Relaxed structures: amorphous Al57Zr22Si21 oxide

A learned potential made each cell by melting and quenching, and DFT then relaxed it at 0 K.

A cell of the glass, with its volume free (Al22O65Si8Zr8), relaxed in r2SCAN+rVV10:
103
Lattice="10.7527 0 0 0 10.7527 0 0 0 10.7527" pbc="T T T"
Zr 3.186 9.918 0.12
Zr 6.699 5.352 0.233
O 2.019 0.702 0.274
O 1.445 8.729 0.271
Al 8.127 8.214 0.514
O 7.786 10.029 0.827
Al 6.338 0.405 0.861
O 2.826 4.936 0.994
O 6.684 7.271 1.16
Si 9.19 3.221 1.329
O 7.641 3.823 1.282
Al 0.017 8.712 1.32
O 0.777 2.529 1.535
Al 5.146 7.971 1.465
O 5.18 9.709 1.832
O 9.025 1.714 1.944
O 0.011 10.439 1.907
O 9.256 7.979 1.988
Al 1.607 0.849 2.056
O 5.752 1.73 2.105
O 5.631 5.097 2.092
O 3 1.92 2.294
O 3.803 7.248 2.351
O 2.723 9.975 2.374
O 9.87 4.126 2.579
Al 6.395 3.513 2.681
Zr 3.716 5.136 2.741
O 0.874 7.825 2.703
Si 9.83 0.638 2.879
Al 2.473 8.314 3.034
Si 4.354 1.941 3.062
Al 0.525 3.136 3.261
O 4.688 3.445 3.546
Al 4.418 9.939 3.465
O 0.395 1.363 3.609
O 8.76 10.676 3.771
O 7.515 3.404 3.939
O 1.847 4.153 3.884
Zr 9.927 7.583 3.993
Al 8.897 4.326 4.116
O 4.199 0.793 4.194
O 3.521 8.71 4.435
O 5.948 9.933 4.387
O 8.52 5.97 4.521
O 3.108 6.051 4.639
Al 7.632 9.917 4.783
O 0.423 6.227 4.873
O 10.235 3.577 5.043
O 8.206 8.33 5.042
Si 1.693 5.304 5.063
O 0.02 9.009 5.068
O 5.667 6.964 5.408
Al 5.477 0.513 5.542
Al 7.362 6.879 5.536
Al 4.024 7.346 5.464
O 5.815 2.179 5.622
O 7.258 0.09 6.269
O 10.19 0.495 6.421
Si 0.327 9.873 6.408
O 1.896 10.145 6.488
O 1.786 4.977 6.704
Si 5.39 2.951 6.931
O 6.043 4.423 6.898
O 3.026 7.59 6.937
O 4.573 10.727 6.956
O 3.802 3.029 7.119
Zr 10.184 3.535 7.061
Al 8.671 0.682 7.171
O 7.781 6.693 7.283
Al 3.254 9.496 7.379
O 8.666 2.382 7.758
O 9.883 5.266 7.832
O 10.529 9.026 7.762
Al 2.106 6.425 7.907
Al 2.525 3.63 8.036
Al 6.768 5.437 8.03
O 0.928 2.853 8.141
O 6.049 2.038 8.213
O 4.882 8.783 8.159
Zr 6.044 10.586 8.501
Zr 9.45 7.07 8.573
O 8.126 10.568 8.575
O 2.964 5.263 8.943
O 0.815 7.104 8.87
O 2.441 9.598 8.973
Al 7.483 2.616 9.136
O 5.775 6.357 9.152
O 7.421 4.351 9.269
Al 0.769 8.916 9.346
Si 5.479 7.914 9.372
O 6.843 8.725 9.633
O 2.728 3.055 9.811
O 10.351 0.683 9.852
O 8.444 6.622 10.234
Al 8.8 10.725 10.232
O 5.062 0.104 10.276
Zr 0.748 2.197 10.265
Si 3.445 4.418 10.341
O 9.763 8.868 10.317
O 7.44 1.404 10.419
O 5.027 4.286 10.452
O 9.769 3.342 10.587
O 4.398 8.018 10.603

A cell of the glass, with its volume free (Al20O62Si8Zr8), relaxed in r2SCAN+rVV10:
98
Lattice="10.508 0 0 0 10.508 0 0 0 10.508" pbc="T T T"
O 4.783 7.344 0.04
Si 6.062 3.573 0.083
O 4.618 2.836 0.165
O 0.897 5.028 0.203
Si 0.561 1.702 0.285
O 10.132 7.38 0.285
Zr 9.804 9.55 0.328
Al 8.392 6.877 0.529
O 2.301 7.297 0.454
Al 6.831 10.105 0.543
O 1.956 2.427 0.561
Al 9.876 4.169 0.705
Si 0.93 6.542 0.784
O 8.011 8.753 1.03
O 3.544 4.896 1.188
O 10.277 0.912 1.455
O 6.302 3.921 1.638
O 6.102 0.588 1.782
Zr 4.066 6.856 1.94
Al 4.624 3.85 2.159
O 8.448 6.34 2.213
O 0.311 9.203 2.156
O 0.77 6.524 2.416
O 5.818 7.503 2.418
O 9.947 4.07 2.475
O 4.089 2.31 2.916
Al 0.315 0.341 3.048
Si 5.133 0.927 3.021
Al 9.84 5.778 3.223
O 2.976 7.923 3.158
Al 1.249 8.162 3.259
O 4.097 10.284 3.387
O 1.008 2.008 3.547
O 4.54 5.13 3.472
Zr 7.292 7.355 3.652
O 9.331 0.608 4.015
Al 2.649 2.312 4.106
Al 10.223 3.208 4.163
O 6.085 1.38 4.268
O 9.366 7.242 4.322
O 1.315 9.936 4.282
Al 7.782 1.395 4.499
O 8.402 3.015 4.69
O 2.57 3.943 4.664
O 10.088 4.906 4.82
O 6.98 5.794 4.798
O 1.156 7.251 4.809
O 6.803 8.907 4.802
Al 3.054 10.063 4.758
Si 3.948 4.718 4.922
O 3.23 1.25 5.392
Si 10.256 7.303 5.768
O 4.952 3.838 5.891
Zr 8.228 4.778 5.857
Zr 10.003 0.306 6.019
O 7.88 0.391 6.003
O 0.08 2.444 5.969
O 3.691 5.991 5.95
Al 2.479 7.262 5.965
O 3.21 8.852 6.049
O 9.879 8.854 6.221
Si 6.796 9.66 6.21
O 5.316 10.202 6.623
O 9.133 6.576 6.823
Zr 4.777 1.84 6.92
O 1.074 7.224 7.097
O 1.122 10.415 7.215
O 6.955 5.027 7.447
O 7.293 8.778 7.449
Si 10.304 2.764 7.576
Al 4.018 9.362 7.634
O 6.529 1.802 7.731
Zr 4.869 5.147 7.713
O 9.242 3.982 7.8
O 9.394 1.402 7.885
Al 0.953 8.785 7.939
Al 8.62 7.848 8.02
O 3.565 0.619 8.127
O 4.773 7.642 8.063
O 4.028 3.373 8.2
O 1.288 2.642 8.275
Al 1.874 0.94 8.408
O 2.578 8.72 8.685
O 9.919 8.807 8.814
Al 7.859 1.487 8.861
O 3.198 5.651 8.901
Al 7.804 4.575 8.965
O 7.607 7.224 9.405
Al 5.977 8 9.354
Al 3.359 7.324 9.485
O 5.955 4.896 9.611
O 5.814 9.663 9.739
O 0.893 0.405 9.824
O 7.377 2.943 9.81
Zr 2.919 3.87 10.018
O 8.212 0.336 10.151
O 9.974 2.739 10.25
O 8.668 5.17 10.398

A cell of the glass, with its volume free (Al22O65Si8Zr8), relaxed in r2SCAN+rVV10:
103
Lattice="10.3603 0 0 0 10.3603 0 0 0 10.3603" pbc="T T T"
O 5.99 2.134 0.031
O 0.359 6.774 0.18
Si 2.22 2.032 0.358
O 0.889 2.972 0.415
O 4.3 0.054 0.476
O 5.039 5.815 0.455
Zr 7.815 1.239 0.608
O 1.036 9.294 0.593
O 3.508 3.03 0.688
Al 3.518 4.852 0.65
Al 4.707 1.699 1.1
Al 6.667 5.946 1.126
O 2.214 1.034 1.636
O 10.026 4.799 1.564
O 6.795 7.749 1.61
Al 8.465 8.49 1.586
Zr 2.839 9.312 1.598
O 2.382 5.582 1.816
Si 0.203 3.363 1.944
O 9.463 2.178 1.954
Al 0.587 6.314 2.032
O 8.541 10.141 2.142
O 7.147 4.695 2.22
O 9.32 7.258 2.419
O 7.039 1.971 2.493
O 4.313 7.873 2.475
O 4.425 1.745 2.8
O 1.668 7.766 2.789
Si 5.827 8.393 2.822
O 5.813 9.973 2.775
O 1.288 3.129 3.141
Al 3.275 6.545 3.074
Si 7.257 3.47 3.206
O 4.601 5.306 3.206
O 2.838 9.793 3.597
Zr 9.123 1.071 3.717
Al 5.833 1.087 3.813
O 0.31 5.698 3.808
O 0.615 0.294 3.911
Zr 2.692 1.437 3.871
Al 9.203 6.714 4.107
O 6.562 7.798 4.131
O 8.562 3.24 4.157
O 5.984 3.258 4.229
Al 1.216 8.94 4.217
Si 4.738 4.305 4.454
O 3.353 3.451 4.623
O 7.394 0.636 4.725
O 2.828 6.31 4.823
Zr 1.597 4.613 4.909
O 9.885 8.182 4.862
O 8.1 5.697 5.032
O 4.551 0.934 5.122
O 0.195 3.193 5.548
Al 9.051 4.309 5.677
O 4.43 8.479 5.716
Al 6.14 8.016 5.778
O 5.153 5.001 5.867
O 1.747 8.516 5.927
O 9.57 0.931 5.978
Al 3.125 7.407 6.213
O 2.022 1.417 6.306
Al 4.789 10.103 6.334
O 0.062 5.545 6.366
Al 7.889 0.324 6.462
Si 0.432 1.873 6.486
Al 6.74 5.352 6.69
O 6.441 9.538 6.66
O 2.367 4.439 6.907
Zr 10.311 7.936 6.888
O 7.895 4.051 7.007
O 6.913 7.062 6.986
O 8.745 9.28 7.332
O 7.11 1.524 7.445
O 3.956 6.63 7.541
Al 4.044 4.718 7.645
Al 3.18 1.624 7.764
O 4.386 2.898 7.846
Al 1.091 5.184 7.837
O 4.21 0.126 7.943
O 0.279 2.43 7.948
O 1.423 6.902 8.051
O 5.824 4.94 8.25
O 9.175 6.961 8.395
Zr 6.55 3.011 8.479
Zr 7.507 8.303 8.616
O 0.646 9.163 8.594
O 10.205 4.686 9.081
O 5.498 8.129 9.172
O 2.327 1.422 9.276
O 3.145 5.163 9.324
Al 4.285 6.785 9.327
Al 9.947 2.836 9.432
Al 5.134 9.861 9.391
Al 1.487 7.824 9.579
Si 9.473 6.023 9.73
O 6.889 10.152 9.672
O 8.246 2.923 9.819
O 9.72 0.927 9.931
Si 10.249 9.781 9.903
O 3.104 7.894 10.214
O 7.967 6.097 10.307
O 8.945 8.812 10.257

A cell of the glass, with its volume free (Al20O62Si7Zr9), relaxed in r2SCAN+rVV10:
98
Lattice="10.5653 0 0 0 10.5653 0 0 0 10.5653" pbc="T T T"
O 0.068 0.865 0.424
O 9.871 3.445 0.354
O 8.238 9.12 0.397
O 8.199 1.367 0.48
Zr 0.671 5.218 0.525
Al 4.069 8.715 0.549
O 5.165 1.322 0.567
Zr 1.108 8.958 0.879
O 3.127 10.237 0.862
O 0.476 7.063 1.032
Si 9.634 1.979 1.095
O 4.151 5.018 1.222
O 6.886 4.314 1.396
Si 3.967 0.896 1.551
O 1.522 4.212 2.048
O 3.12 2.172 2.126
O 4.265 7.966 2.126
Al 8.445 8.971 2.126
O 10.097 9.56 2.223
O 8.395 7.287 2.535
Al 3.261 4.28 2.621
O 9.76 2.109 2.727
Si 6.26 4.711 2.799
O 4.444 0.367 3.048
O 6.839 9.262 2.972
Al 5.73 7.86 3.086
O 1.842 8.768 3.054
O 10.058 5.439 3.228
O 6.015 6.213 3.215
O 4.962 3.733 3.283
O 3.102 5.85 3.64
Al 3.121 7.673 3.573
Si 9.234 6.71 3.766
Al 0.397 9.515 3.803
Al 3.196 1.734 3.89
Zr 0.387 3.802 3.86
O 7.238 4.071 3.932
O 7.037 1.409 3.952
O 2.512 3.418 4.308
O 1.814 0.719 4.383
Al 8.809 1.557 4.412
O 10.162 7.948 4.364
Al 5.986 2.806 4.481
O 4.743 8.5 4.519
Zr 5.909 10.383 4.49
O 9.558 10.442 4.593
O 9.367 3.232 4.874
O 4.6 1.688 5.106
O 8.382 6.433 5.156
O 2.725 7.49 5.442
Zr 2.731 5.246 5.633
O 0.759 4.924 5.704
O 7.288 9.377 5.843
Zr 7.942 4.534 5.897
O 0.969 9.494 5.919
Si 1.477 0.515 5.976
O 6.3 3.344 6.1
Zr 9.194 8.784 6.061
O 8.24 1.544 6.207
Al 4.091 8.488 6.318
O 0.325 1.559 6.387
O 5.033 10.172 6.572
Al 1.483 7.932 6.733
O 2.692 0.827 6.943
Al 4.346 1.225 6.852
O 3.909 4.359 6.866
O 10.345 7.358 7.026
Si 9.479 1.257 7.129
O 5.422 7.821 7.168
O 9.312 4.359 7.336
Al 0.129 5.578 7.413
O 6.59 5.261 7.491
Al 6.488 9.358 7.484
Al 5.423 3.868 7.589
O 1.877 6.241 7.551
O 9.499 10.216 7.552
O 2.88 8.506 7.706
O 5.208 2.094 8.079
Al 6.144 6.716 8.303
O 7.498 8.125 8.347
O 9.545 1.906 8.619
O 7.064 0.095 8.712
Al 2.831 7.082 8.863
Al 9.368 3.664 9.071
O 10.454 5.14 9.186
O 4.45 6.381 9.177
O 7.601 3.493 9.395
O 5.166 4.099 9.595
Zr 6.503 1.683 9.744
O 0.179 9.138 9.721
Zr 9.323 10.452 9.701
O 2.408 5.231 9.921
O 6.915 6.395 10.011
Al 7.117 8.156 10.098
Si 4 5.117 10.208
Al 6.761 4.71 10.324
O 5.538 8.797 10.275
O 2.668 7.958 10.384

A cell of the glass, with its volume free (Al22O65Si8Zr8), relaxed in r2SCAN+rVV10:
103
Lattice="10.6161 0 0 0 10.6161 0 0 0 10.6161" pbc="T T T"
Al 2.484 1.554 0.221
Al 2.391 6.959 0.432
Al 8.225 0.649 0.498
O 1.931 5.146 0.512
O 8.183 5.551 0.664
O 6.685 7.778 0.659
Al 8.65 3.783 0.796
Al 0.526 9.765 0.78
O 4.15 7.055 0.878
Al 5.112 8.525 0.983
O 6.87 3.635 1.107
Zr 6.134 5.688 1.076
O 1.839 0.293 1.296
O 6.691 0.809 1.302
O 9.436 10.358 1.426
Zr 5.246 2.454 1.59
O 4.643 4.452 1.834
O 9.875 3.229 1.894
O 2.786 2.584 2.051
O 2.025 6.863 2.314
Zr 2.747 4.602 2.425
O 0.452 9.047 2.543
O 4.435 0.783 2.554
O 5.433 9.097 2.591
Al 2.708 0.783 2.798
Al 6.123 0.228 2.944
Al 9.359 9.612 3.108
O 6.386 6.223 3.155
Si 1.645 8.151 3.227
O 2.905 9.27 3.225
O 6.353 2.073 3.447
Si 10.245 3.657 3.382
O 7.715 10.318 3.56
O 1.118 4.331 3.68
O 9.223 4.823 3.766
O 9.067 8.032 3.878
Si 4.404 8.962 3.871
O 10.292 2.348 4.331
Zr 8.131 6.346 4.258
O 2.104 0.891 4.427
O 3.481 4.836 4.372
O 4.289 7.525 4.512
O 1.247 7.801 4.735
O 5.033 10.14 4.771
Si 6.642 2.752 4.878
O 6.806 4.35 4.889
Zr 5.221 5.86 5.007
O 9.727 10.233 5.122
Al 8.012 0.107 5.216
O 7.973 1.91 5.44
Al 1.85 4.583 5.363
O 5.412 2.318 5.814
Si 2.353 1.344 5.916
O 6.842 6.896 5.884
Zr 10.408 8.46 5.937
O 2.615 2.991 5.964
O 9.36 6.568 6.061
Zr 9.943 2.297 6.242
O 0.204 4.225 6.151
O 7.011 10.008 6.429
O 2.314 5.84 6.534
Al 4.245 3.291 6.598
Al 5.074 10.232 6.576
O 3.535 0.668 6.765
O 0.978 1.169 6.897
O 4.973 4.914 6.889
O 4.487 8.667 7.191
Al 9.83 5.274 7.264
Al 7.902 7.296 7.287
O 1.043 9.078 7.525
O 9.153 8.609 7.609
O 8.541 1.209 7.865
O 9.374 3.521 7.866
Si 1.9 5.964 8.063
Al 7.333 10.475 8.112
O 5.645 0.429 8.172
O 0.341 6.548 8.219
Al 1.272 0.031 8.342
O 4.3 2.992 8.313
O 8.441 5.882 8.294
Al 5.519 4.318 8.53
O 6.831 8.063 8.53
O 1.684 4.453 8.638
Si 8.309 2.595 8.708
O 6.912 3.314 8.677
Al 4.264 1.28 8.841
Zr 4.746 7.748 8.83
Al 0.006 8.426 8.983
O 2.85 6.78 9.095
O 2.617 0.684 9.21
O 5.53 5.657 9.628
O 0.122 10.2 9.623
O 7.8 10.166 9.796
Al 9.136 6.041 9.912
Al 7.689 8.447 10.038
Si 1.08 4.148 10.112
O 9.305 7.766 10.098
O 4.637 9.238 10.096
O 10.134 4.62 10.199
O 8.659 2.25 10.293
O 1.203 2.619 10.408
O 4.266 1.837 10.566
O 1.197 8.203 10.587

A cell of the glass, with its volume free (Al22O65Si8Zr8), relaxed in r2SCAN+rVV10:
103
Lattice="10.751 0 0 0 10.751 0 0 0 10.751" pbc="T T T"
O 8.557 0.228 0.013
Al 7.459 3.047 0.153
O 0.946 3.254 0.416
O 6.096 4.096 0.405
Si 3.362 6.315 0.35
Si 1.447 1.721 0.501
Zr 10.028 9.494 0.707
O 1.844 6.39 0.899
O 5.94 0.279 1.056
O 0.317 0.699 1.144
O 9.697 5.594 1.08
Si 6.819 8.074 1.231
Zr 4.2 3.672 1.497
O 4.377 5.948 1.59
O 7.903 9.206 1.558
Al 7.658 0.388 1.687
O 2.572 1.658 1.687
Zr 0.975 4.818 1.661
O 7.723 2.312 1.763
O 7.283 6.647 1.955
O 5.526 8.366 2.201
O 9.974 8.122 2.252
Al 5.345 10.111 2.478
O 9.272 0.06 2.608
O 2.597 4.19 2.594
Al 9.121 6.447 2.666
Al 10.61 1.154 2.841
Al 5.602 6.388 2.759
O 4.618 2.358 2.97
O 10.572 2.909 3.009
Al 7.314 3.496 3.006
O 5.829 4.525 3.089
O 0 5.526 3.419
O 6.83 10.709 3.39
O 8.563 4.584 3.48
O 3.973 10.411 3.487
Zr 2.979 1.242 3.696
O 0.977 0.436 4.003
Si 10.07 4.142 3.961
Zr 8.948 9.212 4.024
O 8.482 7.223 4.237
O 5.067 6.87 4.336
Al 5.182 3.328 4.356
O 6.831 2.634 4.472
Al 7.143 0.926 4.828
O 8.869 0.915 5.178
O 10.592 8.885 5.174
O 4.315 2.101 5.382
O 10.31 3.672 5.479
Al 1.205 10.063 5.54
O 4.536 4.527 5.584
O 7.622 9.098 5.622
Si 4.981 6.127 5.722
O 2.617 0.449 5.843
O 2.17 8.522 5.837
Al 7.85 7.316 6.05
O 6.215 0.509 6.241
O 1.084 5.795 6.18
O 6.583 5.878 6.194
Al 0.417 7.384 6.194
Al 4.4 0.478 6.334
O 4.697 9.434 6.549
Al 0.815 4.219 6.731
Zr 9.203 2.152 6.788
Al 4.056 3.158 6.817
O 4.082 6.921 6.824
O 9.366 6.912 6.834
O 2.36 3.338 6.945
Si 3.413 8.432 6.899
Al 6.522 9.596 7.027
O 7.946 3.544 7.163
O 0.607 10.594 7.303
Al 6.673 4.618 7.502
O 6.947 7.957 7.631
O 0.176 2.753 7.683
Zr 1.802 1.454 7.805
O 3.964 1.328 7.877
O 0.6 7.877 7.884
O 5.263 3.601 7.951
O 8.85 0.744 8.163
O 2.893 9.13 8.268
Al 9.894 7.094 8.564
Al 0.416 9.394 8.656
O 6.536 10.373 8.755
O 6.14 5.547 8.912
Al 6.865 7.107 9.149
Si 7.803 0.516 9.335
O 10.658 5.596 9.269
O 9.629 8.812 9.488
Al 5.078 4.227 9.644
O 8.463 6.473 9.574
O 1.762 1.237 9.736
O 6.913 1.838 9.757
Zr 4.934 0.775 9.937
Al 2.846 9.041 10.023
O 8.768 3.816 10.138
Si 9.408 5.267 10.241
O 3.581 4.925 10.272
O 3.711 7.6 10.283
O 1.123 9.35 10.317
O 4.317 2.587 10.431
O 6.399 8.039 10.474
O 3.723 10.316 10.747
